Relaxed structures from a DFT study of Ru(CH3C(CH)C(CH2)CH3)(CO)3 adsorbed on Ru(0001)

They can include metastable forms and reference structures, such as a clean host or a free molecule. Learned potentials proposed many of the starting structures, and made any amorphous part.

A slab (C9H9O3Ru101), relaxed in rev-vdW-DF2 with the first 50 atoms held:
122
Lattice="13.5531 0 0 -6.7765 11.7373 0 0 0 25" pbc="T T F"
Ru 0 1.565 6
Ru 2.711 1.565 6
Ru 5.421 1.565 6
Ru 8.132 1.565 6
Ru 10.842 1.565 6
Ru -1.355 3.912 6
Ru 1.355 3.912 6
Ru 4.066 3.912 6
Ru 6.777 3.912 6
Ru 9.487 3.912 6
Ru -2.711 6.26 6
Ru 0 6.26 6
Ru 2.711 6.26 6
Ru 5.421 6.26 6
Ru 8.132 6.26 6
Ru -4.066 8.607 6
Ru -1.355 8.607 6
Ru 1.355 8.607 6
Ru 4.066 8.607 6
Ru 6.776 8.607 6
Ru -5.421 10.955 6
Ru -2.711 10.955 6
Ru 0 10.955 6
Ru 2.711 10.955 6
Ru 5.421 10.955 6
Ru 1.355 0.782 8.138
Ru 4.066 0.782 8.138
Ru 6.777 0.782 8.138
Ru 9.487 0.782 8.138
Ru 12.198 0.782 8.138
Ru 0 3.13 8.138
Ru 2.711 3.13 8.138
Ru 5.421 3.13 8.138
Ru 8.132 3.13 8.138
Ru 10.843 3.13 8.138
Ru -1.355 5.477 8.138
Ru 1.355 5.477 8.138
Ru 4.066 5.477 8.138
Ru 6.777 5.477 8.138
Ru 9.487 5.477 8.138
Ru -2.711 7.825 8.138
Ru 0 7.825 8.138
Ru 2.711 7.825 8.138
Ru 5.421 7.825 8.138
Ru 8.132 7.825 8.138
Ru -4.066 10.172 8.138
Ru -1.355 10.172 8.138
Ru 1.355 10.172 8.138
Ru 4.066 10.172 8.138
Ru 6.777 10.172 8.138
Ru 2.69 1.566 10.242
Ru 5.421 1.57 10.226
Ru -0.004 1.569 10.261
Ru 8.125 1.564 10.273
Ru 10.838 1.563 10.282
Ru -1.36 3.913 10.277
Ru 1.356 3.914 10.273
Ru 4.059 3.916 10.277
Ru 6.772 3.918 10.279
Ru 9.488 3.916 10.278
Ru -2.715 6.261 10.282
Ru 0.002 6.264 10.289
Ru 2.713 6.26 10.274
Ru 5.42 6.267 10.283
Ru 8.128 6.261 10.277
Ru -4.071 8.605 10.273
Ru -1.354 8.613 10.281
Ru 1.355 8.606 10.276
Ru 4.066 8.61 10.273
Ru 6.773 8.607 10.278
Ru -2.706 10.939 10.268
Ru -5.425 10.954 10.279
Ru 0.009 10.957 10.266
Ru 2.714 10.955 10.281
Ru 5.418 10.953 10.274
Ru 4.049 0.789 12.308
Ru 9.507 0.796 12.333
Ru 12.187 0.787 12.339
Ru -0.036 3.138 12.332
Ru 8.16 3.147 12.334
Ru 10.839 3.126 12.341
Ru -1.36 5.478 12.338
Ru 1.339 5.505 12.343
Ru 4.085 5.501 12.337
Ru 6.78 5.481 12.341
Ru 9.478 5.478 12.343
Ru -2.72 7.803 12.335
Ru 0.004 7.795 12.33
Ru 2.717 7.818 12.337
Ru 5.419 7.829 12.346
Ru 8.133 7.825 12.342
Ru -4.085 10.178 12.336
Ru 4.079 10.171 12.339
Ru 6.775 10.171 12.337
Ru 1.331 0.766 12.356
Ru 6.771 0.784 12.377
Ru 2.681 3.163 12.426
Ru 5.436 3.157 12.353
Ru -1.377 10.152 12.426
Ru 1.398 10.159 12.353
C 5.157 1.431 13.98
H 5.299 2.529 14.285
C 6.266 0.641 14.511
C 2.558 3.379 14.478
H 1.551 10.403 14.504
Ru 2.865 1.383 14.577
C -1.845 10.183 14.573
C -0.613 10.906 14.573
H -2.775 10.73 14.777
H 0.452 9.073 15.046
H -1.817 9.173 14.991
C 1.094 1.035 15.133
C 0.606 10.159 15.065
H 7.304 2.392 15.243
O 2.363 4.26 15.249
H 8.257 0.905 15.384
C 7.24 1.315 15.459
O 0.075 0.833 15.654
H 0.847 10.451 16.103
C 3.503 1.251 16.361
H 6.898 1.194 16.504
O 3.901 1.168 17.445

A slab (C9H9O3Ru101), relaxed in rev-vdW-DF2 with the first 50 atoms held:
122
Lattice="13.5531 0 0 -6.7765 11.7373 0 0 0 25" pbc="T T F"
Ru 0 1.565 6
Ru 2.711 1.565 6
Ru 5.421 1.565 6
Ru 8.132 1.565 6
Ru 10.842 1.565 6
Ru -1.355 3.912 6
Ru 1.355 3.912 6
Ru 4.066 3.912 6
Ru 6.777 3.912 6
Ru 9.487 3.912 6
Ru -2.711 6.26 6
Ru 0 6.26 6
Ru 2.711 6.26 6
Ru 5.421 6.26 6
Ru 8.132 6.26 6
Ru -4.066 8.607 6
Ru -1.355 8.607 6
Ru 1.355 8.607 6
Ru 4.066 8.607 6
Ru 6.776 8.607 6
Ru -5.421 10.955 6
Ru -2.711 10.955 6
Ru 0 10.955 6
Ru 2.711 10.955 6
Ru 5.421 10.955 6
Ru 1.355 0.782 8.138
Ru 4.066 0.782 8.138
Ru 6.777 0.782 8.138
Ru 9.487 0.782 8.138
Ru 12.198 0.782 8.138
Ru 0 3.13 8.138
Ru 2.711 3.13 8.138
Ru 5.421 3.13 8.138
Ru 8.132 3.13 8.138
Ru 10.843 3.13 8.138
Ru -1.355 5.477 8.138
Ru 1.355 5.477 8.138
Ru 4.066 5.477 8.138
Ru 6.777 5.477 8.138
Ru 9.487 5.477 8.138
Ru -2.711 7.825 8.138
Ru 0 7.825 8.138
Ru 2.711 7.825 8.138
Ru 5.421 7.825 8.138
Ru 8.132 7.825 8.138
Ru -4.066 10.172 8.138
Ru -1.355 10.172 8.138
Ru 1.355 10.172 8.138
Ru 4.066 10.172 8.138
Ru 6.777 10.172 8.138
Ru 6.771 3.915 10.234
Ru -0.004 1.564 10.28
Ru 2.707 1.563 10.276
Ru 5.411 1.568 10.268
Ru 8.131 1.557 10.273
Ru 10.846 1.562 10.267
Ru -1.353 3.911 10.264
Ru 1.353 3.912 10.278
Ru 4.069 3.911 10.27
Ru 9.503 3.925 10.26
Ru -2.705 6.263 10.27
Ru 0.006 6.269 10.276
Ru 2.71 6.259 10.28
Ru 5.423 6.266 10.282
Ru 8.131 6.26 10.286
Ru -4.069 8.608 10.279
Ru -1.354 8.612 10.274
Ru 1.358 8.61 10.288
Ru 4.069 8.608 10.278
Ru 6.772 8.616 10.273
Ru -5.424 10.952 10.27
Ru -2.713 10.95 10.276
Ru -0.002 10.959 10.279
Ru 2.714 10.956 10.275
Ru 5.426 10.953 10.279
Ru 1.347 0.777 12.337
Ru 9.515 0.798 12.335
Ru 12.208 0.77 12.341
Ru 0.032 3.098 12.332
Ru 2.688 3.145 12.328
Ru 8.134 3.124 12.34
Ru 1.388 5.48 12.33
Ru 4.035 5.494 12.335
Ru -2.722 7.845 12.336
Ru 0.008 7.846 12.333
Ru 2.72 7.826 12.343
Ru 5.423 7.832 12.341
Ru 8.132 7.824 12.337
Ru -1.361 10.132 12.329
Ru -4.073 10.154 12.333
Ru 1.367 10.151 12.336
Ru 4.062 10.172 12.343
Ru 6.775 10.181 12.346
Ru 6.796 0.748 12.424
Ru 4.021 0.764 12.351
Ru 5.407 3.125 12.379
Ru 10.845 3.123 12.413
Ru -1.312 5.487 12.366
Ru 6.761 5.495 12.363
Ru 9.475 5.545 12.364
C 6.927 3.718 13.934
C -2.381 4.285 14.127
H 6.802 4.805 14.274
H 3.824 0.929 14.468
C 5.877 2.905 14.523
O -1.409 4.934 14.524
C 7.225 0.716 14.586
C 5.992 1.429 14.565
Ru 9.329 3.851 14.59
H 8.148 1.261 14.787
C 4.769 0.676 15.031
H -1.855 11.327 15.001
H 0.418 11.434 14.984
H 4.862 4.64 15.319
H 3.894 3.16 15.414
C 4.916 3.556 15.498
C 9.029 5.343 15.707
H 4.513 0.956 16.07
C 9.675 2.73 16.073
O 8.896 6.276 16.378
H 5.261 3.393 16.536
O 9.964 2.086 16.992

A slab (C9H9O3Ru101), relaxed in rev-vdW-DF2 with the first 50 atoms held:
122
Lattice="13.5531 0 0 -6.7765 11.7373 0 0 0 25" pbc="T T F"
Ru 0 1.565 6
Ru 2.711 1.565 6
Ru 5.421 1.565 6
Ru 8.132 1.565 6
Ru 10.842 1.565 6
Ru -1.355 3.912 6
Ru 1.355 3.912 6
Ru 4.066 3.912 6
Ru 6.777 3.912 6
Ru 9.487 3.912 6
Ru -2.711 6.26 6
Ru 0 6.26 6
Ru 2.711 6.26 6
Ru 5.421 6.26 6
Ru 8.132 6.26 6
Ru -4.066 8.607 6
Ru -1.355 8.607 6
Ru 1.355 8.607 6
Ru 4.066 8.607 6
Ru 6.776 8.607 6
Ru -5.421 10.955 6
Ru -2.711 10.955 6
Ru 0 10.955 6
Ru 2.711 10.955 6
Ru 5.421 10.955 6
Ru 1.355 0.782 8.138
Ru 4.066 0.782 8.138
Ru 6.777 0.782 8.138
Ru 9.487 0.782 8.138
Ru 12.198 0.782 8.138
Ru 0 3.13 8.138
Ru 2.711 3.13 8.138
Ru 5.421 3.13 8.138
Ru 8.132 3.13 8.138
Ru 10.843 3.13 8.138
Ru -1.355 5.477 8.138
Ru 1.355 5.477 8.138
Ru 4.066 5.477 8.138
Ru 6.777 5.477 8.138
Ru 9.487 5.477 8.138
Ru -2.711 7.825 8.138
Ru 0 7.825 8.138
Ru 2.711 7.825 8.138
Ru 5.421 7.825 8.138
Ru 8.132 7.825 8.138
Ru -4.066 10.172 8.138
Ru -1.355 10.172 8.138
Ru 1.355 10.172 8.138
Ru 4.066 10.172 8.138
Ru 6.777 10.172 8.138
Ru 2.704 1.574 10.247
Ru 5.431 1.58 10.239
Ru -2.711 10.932 10.244
Ru -0.007 1.568 10.28
Ru 8.137 1.563 10.282
Ru 10.838 1.561 10.278
Ru -1.356 3.91 10.283
Ru 1.352 3.91 10.265
Ru 4.065 3.911 10.271
Ru 6.777 3.914 10.26
Ru 9.489 3.913 10.28
Ru -2.712 6.252 10.287
Ru -0.003 6.261 10.279
Ru 2.714 6.262 10.278
Ru 5.421 6.266 10.28
Ru 8.131 6.26 10.279
Ru -4.071 8.601 10.271
Ru -1.355 8.606 10.273
Ru 1.353 8.608 10.273
Ru 4.065 8.611 10.268
Ru 6.777 8.609 10.277
Ru -5.42 10.954 10.275
Ru -0.01 10.95 10.285
Ru 2.711 10.954 10.28
Ru 5.417 10.956 10.278
Ru 4.037 0.784 12.329
Ru 6.78 0.805 12.336
Ru 9.482 0.78 12.342
Ru 12.188 0.782 12.34
Ru -0.006 3.125 12.342
Ru 8.131 3.129 12.339
Ru 10.842 3.13 12.343
Ru -1.344 5.459 12.337
Ru 1.317 5.498 12.327
Ru 6.805 5.484 12.331
Ru 9.472 5.459 12.339
Ru 0.031 7.805 12.327
Ru 5.432 7.849 12.333
Ru 8.095 7.809 12.333
Ru 2.696 7.853 12.334
Ru 1.379 10.174 12.336
Ru 4.069 10.17 12.345
Ru 6.743 10.158 12.333
Ru 1.345 0.801 12.36
Ru 5.431 3.091 12.358
Ru 2.703 3.163 12.422
Ru 4.07 5.516 12.371
Ru -2.717 7.779 12.357
Ru -4.071 10.173 12.377
Ru -1.325 10.177 12.416
C 2.942 0.092 13.985
C 3.745 3.88 14.072
H 1.939 0.554 14.296
H -3.123 7.642 14.393
O 3.852 5.042 14.504
C -3.744 10.482 14.533
Ru 4.207 2.052 14.625
C -2.456 9.772 14.569
C -1.19 10.435 14.581
H -1.173 11.501 14.831
C -2.463 8.328 15.01
H -0.346 9.864 14.981
H -1.45 7.91 15.052
H -5.78 10.535 15.257
H -5.04 8.93 15.37
C 5.846 2.364 15.471
C -4.839 10.006 15.466
O 6.834 2.603 16.03
H -2.918 8.228 16.011
C 3.326 2.064 16.304
H -4.558 10.209 16.517
O 2.79 2.1 17.328

A slab (C9H9O3Ru101), relaxed in rev-vdW-DF2 with the first 50 atoms held:
122
Lattice="13.5531 0 0 -6.7765 11.7373 0 0 0 25" pbc="T T F"
Ru 0 1.565 6
Ru 2.711 1.565 6
Ru 5.421 1.565 6
Ru 8.132 1.565 6
Ru 10.842 1.565 6
Ru -1.355 3.912 6
Ru 1.355 3.912 6
Ru 4.066 3.912 6
Ru 6.777 3.912 6
Ru 9.487 3.912 6
Ru -2.711 6.26 6
Ru 0 6.26 6
Ru 2.711 6.26 6
Ru 5.421 6.26 6
Ru 8.132 6.26 6
Ru -4.066 8.607 6
Ru -1.355 8.607 6
Ru 1.355 8.607 6
Ru 4.066 8.607 6
Ru 6.776 8.607 6
Ru -5.421 10.955 6
Ru -2.711 10.955 6
Ru 0 10.955 6
Ru 2.711 10.955 6
Ru 5.421 10.955 6
Ru 1.355 0.782 8.138
Ru 4.066 0.782 8.138
Ru 6.777 0.782 8.138
Ru 9.487 0.782 8.138
Ru 12.198 0.782 8.138
Ru 0 3.13 8.138
Ru 2.711 3.13 8.138
Ru 5.421 3.13 8.138
Ru 8.132 3.13 8.138
Ru 10.843 3.13 8.138
Ru -1.355 5.477 8.138
Ru 1.355 5.477 8.138
Ru 4.066 5.477 8.138
Ru 6.777 5.477 8.138
Ru 9.487 5.477 8.138
Ru -2.711 7.825 8.138
Ru 0 7.825 8.138
Ru 2.711 7.825 8.138
Ru 5.421 7.825 8.138
Ru 8.132 7.825 8.138
Ru -4.066 10.172 8.138
Ru -1.355 10.172 8.138
Ru 1.355 10.172 8.138
Ru 4.066 10.172 8.138
Ru 6.777 10.172 8.138
Ru 4.066 3.894 10.248
Ru -0.001 1.563 10.283
Ru 2.704 1.56 10.282
Ru 5.423 1.564 10.271
Ru 8.137 1.565 10.277
Ru 10.84 1.569 10.267
Ru -1.353 3.921 10.277
Ru 1.362 3.929 10.308
Ru 6.779 3.915 10.275
Ru 9.49 3.913 10.271
Ru -0.001 6.246 10.252
Ru -2.711 6.261 10.265
Ru 2.708 6.254 10.265
Ru 5.435 6.262 10.253
Ru 8.131 6.257 10.275
Ru -4.075 8.61 10.274
Ru -1.367 8.612 10.275
Ru 1.341 8.616 10.274
Ru 4.074 8.605 10.259
Ru 6.766 8.605 10.282
Ru -5.421 10.957 10.283
Ru -2.707 10.959 10.279
Ru -0.002 10.959 10.267
Ru 2.711 10.963 10.282
Ru 5.42 10.96 10.287
Ru 1.343 0.768 12.337
Ru 4.074 0.752 12.331
Ru 6.783 0.776 12.338
Ru 9.486 0.802 12.339
Ru 12.197 0.804 12.334
Ru -0.003 3.092 12.349
Ru 5.475 3.111 12.318
Ru 8.141 3.122 12.339
Ru 10.84 3.146 12.336
Ru 6.812 5.478 12.34
Ru 9.497 5.474 12.341
Ru 8.122 7.819 12.339
Ru -2.763 7.854 12.329
Ru 2.679 7.857 12.333
Ru -4.059 10.166 12.34
Ru -1.355 10.181 12.337
Ru 1.32 10.207 12.323
Ru 6.809 10.191 12.337
Ru 2.742 3.085 12.376
Ru 4.114 5.421 12.361
Ru -1.415 5.467 12.4
Ru 5.447 7.776 12.431
Ru -0.017 7.859 12.359
Ru 4.071 10.213 12.371
Ru 1.37 5.509 12.493
C -0.157 6.209 13.828
C 4.038 8.454 13.828
C 3.512 4.637 14.142
H -0.276 7.348 14.142
H -0.436 3.649 14.404
O 4.112 9.532 14.468
O 3.306 3.497 14.554
Ru 3.205 6.554 14.61
C 0.597 5.519 14.841
H 1.158 8.277 15.094
C 0.227 4.096 15.182
H 1.102 3.455 15.35
C 1.439 6.21 15.845
C 1.713 7.615 15.761
C 4.419 6.594 16.037
H -0.389 4.076 16.099
H 2.083 8.105 16.663
O 5.208 6.622 16.884
H 2.075 4.506 17.069
C 1.656 5.516 17.174
H 0.699 5.428 17.718
H 2.339 6.104 17.799
